Relaxed surfaces of BaAg2Sn2 (I4/mmm)

Miller indices refer to the conventional cell with roughly a = 4.8 Å, c = 11.5 Å. A slab's termination, or an adsorbate's site, needn't be the most stable one. Unless it was free, the lattice is the bulk crystal's, which may come from another functional.

A (102) slab (24 Ag, 12 Ba and 24 Sn atoms), relaxed in r2SCAN with the first 26 atoms held:
60
Lattice="9.6987 0 0 0 15.0429 0 0 0 26.9206" pbc="T T F"
Ag 0 0.634 11.607
Ag 4.849 0.634 11.607
Ag 0 8.156 11.607
Ag 4.849 8.156 11.607
Ba 0 11.916 11.607
Ba 4.849 11.916 11.607
Sn 0 5.497 12.536
Sn 4.849 5.497 12.536
Sn 2.425 9.251 12.531
Sn 7.274 9.251 12.531
Ba 2.425 2.832 13.46
Ba 7.274 2.832 13.46
Ag 2.425 6.592 13.46
Ag 7.274 6.592 13.46
Ag 2.425 14.114 13.46
Ag 7.274 14.114 13.46
Sn 0 0.166 14.384
Sn 4.849 0.166 14.384
Sn 2.425 11.455 14.39
Sn 7.274 11.455 14.39
Ag 0 5.029 15.314
Ag 4.849 5.029 15.314
Ba 0 8.79 15.314
Ba 4.849 8.79 15.314
Ag 0 12.551 15.314
Ag 4.849 12.551 15.314
Ba 0 0.236 8.208
Ag 4.849 11.274 8.388
Ag 0 11.353 8.352
Sn 2.454 12.612 8.47
Sn 7.245 12.612 8.47
Sn 4.849 8.571 8.899
Sn 0 8.666 8.906
Ag 2.441 9.909 9.456
Ag 7.258 9.909 9.456
Ba 2.419 6.056 9.822
Ba 7.28 6.056 9.822
Ag 2.447 2.1 10.207
Ag 7.252 2.1 10.207
Sn 0 3.368 10.46
Sn 4.849 3.388 10.538
Sn 2.432 14.416 10.686
Sn 7.266 14.416 10.686
Sn 2.432 6.291 16.234
Sn 7.266 6.291 16.234
Sn 4.849 2.275 16.382
Sn 0 2.295 16.46
Ag 2.447 3.563 16.713
Ag 7.252 3.563 16.713
Ba 2.419 14.65 17.099
Ba 7.28 14.65 17.099
Ag 2.441 10.797 17.464
Ag 7.258 10.797 17.464
Sn 0 12.04 18.015
Sn 4.849 12.135 18.021
Sn 2.454 8.094 18.451
Sn 7.245 8.094 18.451
Ag 4.849 9.432 18.533
Ag 0 9.353 18.568
Ba 0 5.428 18.712
